Relaxed structures from a DFT study of CH2NH adsorbed on Si/Ti-terminated Ti5Si3(0001)

They can include metastable forms and reference structures, such as a clean host or a free molecule. Learned potentials proposed many of the starting structures, and made any amorphous part.

A slab (CH3NSi36Ti54, net moment 1.3 μB), relaxed in rev-vdW-DF2 with the first 48 atoms held:
95
Lattice="12.894 0 0 -6.447 11.1665 0 0 0 22.5" pbc="T T F"
Si 6.447 0.807 6
Si 2.525 1.458 6
Si 10.369 1.458 6
Ti 0 1.858 6
Ti 4.838 2.793 6
Ti 8.056 2.793 6
Si 0 4.529 6
Si 3.922 5.18 6
Si 8.972 5.18 6
Ti 6.447 5.58 6
Ti -1.609 6.515 6
Ti 1.609 6.515 6
Si 6.447 8.251 6
Si -2.525 8.902 6
Si 2.525 8.902 6
Ti 0 9.303 6
Ti -4.838 10.237 6
Ti 4.838 10.237 6
Ti 4.298 0 7.276
Ti 8.596 0 7.276
Ti -2.149 3.722 7.276
Ti 2.149 3.722 7.276
Ti -4.298 7.444 7.276
Ti 4.298 7.444 7.276
Ti 1.609 0.929 8.552
Ti 11.285 0.929 8.552
Ti 6.447 1.864 8.552
Si 3.922 2.264 8.552
Si 8.972 2.264 8.552
Si 0 2.915 8.552
Ti 4.838 4.651 8.552
Ti 8.056 4.651 8.552
Ti 0 5.586 8.552
Si -2.525 5.987 8.552
Si 2.525 5.987 8.552
Si 6.447 6.637 8.552
Ti -1.609 8.373 8.552
Ti 1.609 8.373 8.552
Ti 6.447 9.308 8.552
Si -3.922 9.709 8.552
Si 3.922 9.709 8.552
Si 0 10.36 8.552
Ti 4.298 0 9.829
Ti 8.596 0 9.829
Ti -2.149 3.722 9.829
Ti 2.149 3.722 9.829
Ti -4.298 7.444 9.829
Ti 4.298 7.444 9.829
Ti 4.87 2.804 11.03
Ti 6.452 5.556 11.044
Si 6.443 0.767 11.094
Si 2.571 1.479 11.127
Si 10.339 1.472 11.098
Ti 0.012 1.83 11.085
Ti 8.004 2.829 11.142
Si 0.006 4.503 11.079
Si 3.9 5.194 11.113
Si 9.012 5.21 11.118
Ti -1.568 6.533 11.07
Ti 1.589 6.537 11.083
Si 6.454 8.211 11.11
Si -2.54 8.91 11.07
Si 2.56 8.924 11.099
Ti 0.008 9.27 11.089
Ti 4.874 10.247 11.078
Ti -4.855 10.252 11.083
Ti -2.114 3.722 12.516
Ti 2.126 3.759 12.533
Ti 4.284 7.44 12.538
Ti -4.248 7.474 12.531
Ti -2.14 11.092 12.533
Ti 8.588 0.007 12.552
Ti 5.072 4.524 13.41
Ti 1.581 0.905 13.477
Ti 11.304 0.927 13.453
Ti 6.378 1.823 13.496
Si 3.863 2.223 13.512
Ti 8.04 4.681 13.514
Ti 0.024 5.583 13.461
Ti -1.606 8.361 13.459
Ti 1.647 8.364 13.476
Ti 6.45 9.335 13.467
Si 6.469 6.679 13.59
Si 9.001 2.288 13.657
Si 0.011 2.878 13.698
Si -2.481 5.997 13.653
Si 2.536 5.987 13.688
Si -3.958 9.724 13.72
Si 3.956 9.729 13.673
Si 0.011 10.301 13.691
N 6.58 3.453 14.788
C 7.976 3.272 15.18
H 8.489 4.265 15.469
H 6.008 3.767 15.589
H 8.127 2.644 16.07

A slab (CH3NSi36Ti54, net moment 3.3 μB), relaxed in rev-vdW-DF2 with the first 48 atoms held:
95
Lattice="12.894 0 0 -6.447 11.1665 0 0 0 22.5" pbc="T T F"
Si 6.447 0.807 6
Si 2.525 1.458 6
Si 10.369 1.458 6
Ti 0 1.858 6
Ti 4.838 2.793 6
Ti 8.056 2.793 6
Si 0 4.529 6
Si 3.922 5.18 6
Si 8.972 5.18 6
Ti 6.447 5.58 6
Ti -1.609 6.515 6
Ti 1.609 6.515 6
Si 6.447 8.251 6
Si -2.525 8.902 6
Si 2.525 8.902 6
Ti 0 9.303 6
Ti -4.838 10.237 6
Ti 4.838 10.237 6
Ti 4.298 0 7.276
Ti 8.596 0 7.276
Ti -2.149 3.722 7.276
Ti 2.149 3.722 7.276
Ti -4.298 7.444 7.276
Ti 4.298 7.444 7.276
Ti 1.609 0.929 8.552
Ti 11.285 0.929 8.552
Ti 6.447 1.864 8.552
Si 3.922 2.264 8.552
Si 8.972 2.264 8.552
Si 0 2.915 8.552
Ti 4.838 4.651 8.552
Ti 8.056 4.651 8.552
Ti 0 5.586 8.552
Si -2.525 5.987 8.552
Si 2.525 5.987 8.552
Si 6.447 6.637 8.552
Ti -1.609 8.373 8.552
Ti 1.609 8.373 8.552
Ti 6.447 9.308 8.552
Si -3.922 9.709 8.552
Si 3.922 9.709 8.552
Si 0 10.36 8.552
Ti 4.298 0 9.829
Ti 8.596 0 9.829
Ti -2.149 3.722 9.829
Ti 2.149 3.722 9.829
Ti -4.298 7.444 9.829
Ti 4.298 7.444 9.829
Ti 0.008 1.813 11.029
Ti 4.865 10.24 11.023
Si 6.442 0.779 11.08
Si 2.556 1.472 11.126
Si 10.347 1.47 11.132
Ti 4.869 2.809 11.08
Ti 8.027 2.811 11.086
Si 3.906 5.193 11.071
Si 8.99 5.201 11.077
Ti 6.449 5.545 11.074
Ti -1.581 6.531 11.087
Ti 1.588 6.529 11.068
Si 6.448 8.213 11.081
Si -2.564 8.926 11.103
Si 2.57 8.926 11.143
Ti 0.001 9.267 11.095
Ti -4.885 10.262 11.077
Si 0.003 4.472 11.152
Ti 4.319 0.005 12.544
Ti 8.532 0.038 12.543
Ti 2.23 3.739 12.536
Ti 10.664 3.765 12.535
Ti 4.328 7.394 12.533
Ti 8.592 7.437 12.537
Si -0.013 3.087 13.402
Ti 11.488 0.829 13.522
Ti 6.475 1.846 13.473
Ti 8.074 4.644 13.468
Ti 4.85 4.655 13.458
Ti 0.005 5.689 13.46
Ti 1.564 8.344 13.473
Ti -1.655 8.404 13.498
Ti 6.393 9.319 13.451
Si 3.822 9.67 13.469
Ti 1.609 1.003 13.583
Si -3.977 9.748 13.62
Si 3.981 2.275 13.693
Si 8.979 2.261 13.705
Si -2.498 6.03 13.711
Si 2.507 6.01 13.697
Si 6.464 6.603 13.689
Si -0.011 10.312 13.721
N 0.135 0.812 15.067
C 5.871 10.773 15.231
H 6.542 9.884 15.434
H -0.011 1.52 15.796
H 5.073 10.779 15.989

A slab (CH3NSi36Ti54, net moment 2.8 μB), relaxed in rev-vdW-DF2 with the first 48 atoms held:
95
Lattice="12.894 0 0 -6.447 11.1665 0 0 0 22.5" pbc="T T F"
Si 6.447 0.807 6
Si 2.525 1.458 6
Si 10.369 1.458 6
Ti 0 1.858 6
Ti 4.838 2.793 6
Ti 8.056 2.793 6
Si 0 4.529 6
Si 3.922 5.18 6
Si 8.972 5.18 6
Ti 6.447 5.58 6
Ti -1.609 6.515 6
Ti 1.609 6.515 6
Si 6.447 8.251 6
Si -2.525 8.902 6
Si 2.525 8.902 6
Ti 0 9.303 6
Ti -4.838 10.237 6
Ti 4.838 10.237 6
Ti 4.298 0 7.276
Ti 8.596 0 7.276
Ti -2.149 3.722 7.276
Ti 2.149 3.722 7.276
Ti -4.298 7.444 7.276
Ti 4.298 7.444 7.276
Ti 1.609 0.929 8.552
Ti 11.285 0.929 8.552
Ti 6.447 1.864 8.552
Si 3.922 2.264 8.552
Si 8.972 2.264 8.552
Si 0 2.915 8.552
Ti 4.838 4.651 8.552
Ti 8.056 4.651 8.552
Ti 0 5.586 8.552
Si -2.525 5.987 8.552
Si 2.525 5.987 8.552
Si 6.447 6.637 8.552
Ti -1.609 8.373 8.552
Ti 1.609 8.373 8.552
Ti 6.447 9.308 8.552
Si -3.922 9.709 8.552
Si 3.922 9.709 8.552
Si 0 10.36 8.552
Ti 4.298 0 9.829
Ti 8.596 0 9.829
Ti -2.149 3.722 9.829
Ti 2.149 3.722 9.829
Ti -4.298 7.444 9.829
Ti 4.298 7.444 9.829
Ti -1.582 6.535 11.045
Ti 1.567 6.543 11.035
Ti 0 9.261 11.036
Si 6.449 0.752 11.128
Si 2.548 1.467 11.078
Si 10.35 1.468 11.078
Ti 0.002 1.818 11.082
Ti 4.862 2.808 11.085
Ti 8.032 2.803 11.081
Si 0 4.489 11.144
Si 3.871 5.211 11.133
Si 9.01 5.201 11.12
Ti 6.444 5.55 11.081
Si 6.449 8.224 11.08
Si -2.554 8.918 11.104
Si 2.553 8.919 11.131
Ti -4.866 10.252 11.083
Ti 4.868 10.251 11.088
Ti 4.249 0.004 12.535
Ti 8.655 0.013 12.541
Ti 2.14 3.663 12.528
Ti 10.749 3.665 12.536
Ti 4.34 7.486 12.539
Ti 8.566 7.479 12.532
Ti -1.489 8.281 13.44
Ti 1.624 0.926 13.472
Ti 11.272 0.944 13.479
Ti 6.447 1.89 13.476
Ti 4.852 4.641 13.484
Ti 8.037 4.637 13.477
Si -2.575 5.956 13.54
Si 2.571 5.956 13.495
Ti 6.462 9.293 13.475
Si 0.003 10.419 13.507
Ti -0.013 5.688 13.628
Ti 1.563 8.343 13.56
Si 3.956 2.278 13.704
Si 8.935 2.283 13.71
Si 0.002 2.883 13.686
Si 6.452 6.597 13.7
Si -3.927 9.709 13.7
Si 3.963 9.729 13.703
N 0.131 7.54 14.865
H -0.498 8.201 15.382
C 0.279 6.318 15.643
H 1.236 6.217 16.164
H -0.584 6.098 16.288

A slab (CH3NSi36Ti54, net moment 2.4 μB), relaxed in rev-vdW-DF2 with the first 48 atoms held:
95
Lattice="12.894 0 0 -6.447 11.1665 0 0 0 22.5" pbc="T T F"
Si 6.447 0.807 6
Si 2.525 1.458 6
Si 10.369 1.458 6
Ti 0 1.858 6
Ti 4.838 2.793 6
Ti 8.056 2.793 6
Si 0 4.529 6
Si 3.922 5.18 6
Si 8.972 5.18 6
Ti 6.447 5.58 6
Ti -1.609 6.515 6
Ti 1.609 6.515 6
Si 6.447 8.251 6
Si -2.525 8.902 6
Si 2.525 8.902 6
Ti 0 9.303 6
Ti -4.838 10.237 6
Ti 4.838 10.237 6
Ti 4.298 0 7.276
Ti 8.596 0 7.276
Ti -2.149 3.722 7.276
Ti 2.149 3.722 7.276
Ti -4.298 7.444 7.276
Ti 4.298 7.444 7.276
Ti 1.609 0.929 8.552
Ti 11.285 0.929 8.552
Ti 6.447 1.864 8.552
Si 3.922 2.264 8.552
Si 8.972 2.264 8.552
Si 0 2.915 8.552
Ti 4.838 4.651 8.552
Ti 8.056 4.651 8.552
Ti 0 5.586 8.552
Si -2.525 5.987 8.552
Si 2.525 5.987 8.552
Si 6.447 6.637 8.552
Ti -1.609 8.373 8.552
Ti 1.609 8.373 8.552
Ti 6.447 9.308 8.552
Si -3.922 9.709 8.552
Si 3.922 9.709 8.552
Si 0 10.36 8.552
Ti 4.298 0 9.829
Ti 8.596 0 9.829
Ti -2.149 3.722 9.829
Ti 2.149 3.722 9.829
Ti -4.298 7.444 9.829
Ti 4.298 7.444 9.829
Ti -0.001 9.273 11.032
Si 6.447 0.762 11.119
Si 2.547 1.464 11.077
Si 10.346 1.464 11.076
Ti 0 1.813 11.083
Ti 4.859 2.81 11.087
Ti 8.034 2.809 11.085
Si 0 4.482 11.143
Si 3.871 5.21 11.134
Si 9.021 5.21 11.133
Ti 6.446 5.546 11.077
Ti -1.573 6.542 11.052
Ti 1.571 6.542 11.053
Si 6.447 8.217 11.086
Si -2.553 8.92 11.103
Si 2.552 8.92 11.101
Ti -4.868 10.248 11.084
Ti 4.867 10.248 11.086
Ti 4.257 -0.001 12.538
Ti 2.144 3.652 12.535
Ti 10.748 3.651 12.534
Ti -4.316 7.484 12.54
Ti 4.316 7.487 12.54
Ti 2.191 11.164 12.538
Ti 1.636 0.929 13.473
Ti 11.257 0.93 13.472
Ti 6.447 1.879 13.473
Ti 4.861 4.637 13.48
Ti 8.033 4.636 13.479
Si -2.577 5.944 13.519
Si 2.579 5.944 13.515
Ti -1.51 8.315 13.462
Ti 1.515 8.322 13.461
Ti 6.447 9.291 13.472
Si 0 10.392 13.547
Si 3.964 2.275 13.708
Si 8.929 2.275 13.708
Si -0.001 2.855 13.684
Ti 0 5.631 13.684
Si 6.447 6.604 13.683
Si -3.94 9.719 13.705
Si 3.943 9.721 13.71
C -0.003 7.471 15.085
N 0.018 6.099 15.505
H -0.908 8.024 15.492
H 0.88 8.05 15.497
H 0.149 5.875 16.491
